Relaxed structures: Pmc21 AlInN2(110) [wurtzite (10-10)] on P21/c HfO2(10-1)

1 cell of AlInN2(110) on 1 of HfO2(10-1), with [001] along [010]; the film is strained by +1.0% and −3.7% in the plane and +1.1% along its normal. The learned potential PET-MAD placed the film on the substrate, for up to three pairs of terminations. DFT then relaxed up to 6 Å on each side of the interface, with the rest of the substrate held and the rest of the film rigid, and the same atoms of each slab alone.

The strained slab of Pmc21 AlInN2(110) [wurtzite (10-10)] alone (14 Al, 14 In and 28 N atoms), relaxed in r2SCAN+rVV10:
56
Lattice="5.1704 0 0 0 6.7011 0 0 0 32" pbc="T T F"
N 3.352 3.043 6.895
N 3.067 6.103 6.939
In 5.125 6.175 6.918
Al 5.065 2.879 7.249
N 0.768 4.406 7.704
Al 2.635 4.496 7.748
In 2.646 1.282 7.755
N 0.501 1.282 7.939
N 3.048 4.445 9.69
Al 5.164 1.236 9.817
N 3.319 1.387 9.831
In 0.033 4.564 9.752
N 0.735 2.758 10.595
Al 2.595 2.875 10.676
In 2.639 6.3 10.721
N 0.471 6.376 10.803
N 3.039 2.833 12.55
In 0.027 2.914 12.589
Al 5.169 6.311 12.668
N 3.315 6.431 12.745
N 0.731 1.13 13.485
Al 2.584 1.249 13.562
In 2.612 4.646 13.639
N 0.452 4.726 13.679
N 3.039 1.187 15.436
In 0.027 1.268 15.475
Al 5.169 4.665 15.554
N 3.315 4.785 15.631
N 0.731 6.185 16.371
Al 2.584 6.304 16.448
In 2.612 3 16.525
N 0.452 3.08 16.565
N 3.039 6.242 18.322
Al 5.169 3.019 18.44
In 0.027 6.323 18.361
N 3.315 3.139 18.517
N 0.731 4.539 19.258
Al 2.584 4.658 19.334
In 2.612 1.354 19.411
N 0.452 1.434 19.451
N 3.06 4.592 21.201
Al 0.006 1.394 21.32
In 0.054 4.673 21.275
N 3.317 1.507 21.401
N 0.729 2.886 22.169
Al 2.575 3.027 22.18
In 2.619 6.404 22.24
N 0.46 6.523 22.307
N 3.093 2.98 24.059
In 0.067 2.992 24.237
Al 0.047 6.472 24.241
N 3.352 6.568 24.299
Al 2.478 1.39 24.748
N 0.762 1.232 25.088
In 2.544 4.792 25.063
N 0.489 4.868 25.06
